Relaxed point defects in Ga2VO4 (Imma)

Each is one defect in a periodic cell, named by the atoms that it adds and removes. Nearby atoms may have rearranged, and its site needn't be the most stable one. Unless it was free, the lattice is the bulk crystal's, which may come from another functional.

One O vacancy (Ga16O31V8), relaxed in r2SCAN:
55
Lattice="-5.7338 -6.034 0 5.7338 -6.034 0 0 -12.0679 8.4247" pbc="T T T"
O -1.405 -10.478 0.017
O 1.405 -10.477 0.017
Ga 0 -9.046 0.001
O -1.343 -7.539 0.011
O 1.343 -7.539 0.011
Ga 0 -6.027 0.013
O -1.341 -4.524 0.028
O 1.341 -4.524 0.028
O -1.365 -1.509 0.029
O 1.365 -1.51 0.029
Ga -0.001 -12.02 0.109
Ga 0 -3 0.05
Ga -2.847 -7.598 1.161
Ga 2.846 -7.599 1.161
O 0 -9.108 1.988
O 0 -6.072 1.991
O 0 -2.948 2.011
V -1.301 -10.713 2.11
V 1.301 -10.713 2.11
V -1.402 -4.525 2.129
V 1.402 -4.525 2.129
O -2.856 -12.094 2.239
O 2.857 -12.094 2.239
O -2.782 -9.144 2.232
O 2.782 -9.144 2.232
Ga 0 -13.31 3.003
Ga 0 -7.583 3.086
O -4.226 -13.597 4.22
O -1.544 -13.59 4.239
O 1.543 -13.59 4.239
O 4.226 -13.597 4.22
Ga -2.87 -12.095 4.232
Ga 2.87 -12.095 4.232
O -4.216 -10.583 4.223
O -1.506 -10.583 4.199
O 1.505 -10.583 4.198
O 4.216 -10.583 4.223
Ga -2.877 -9.064 4.207
Ga 2.877 -9.064 4.207
Ga 0 -16.583 5.363
Ga 0 -10.584 5.371
O -2.861 -15.091 6.177
O 2.861 -15.091 6.178
O -2.87 -12.058 6.206
O 2.869 -12.058 6.206
V -1.432 -19.615 6.327
V 1.432 -19.615 6.327
V -1.43 -13.572 6.345
V 1.429 -13.572 6.344
O 0 -21.132 6.448
O 0 -18.094 6.466
O 0 -15.091 6.486
O 0 -12.05 6.539
Ga -2.841 -16.579 7.298
Ga 2.84 -16.579 7.297
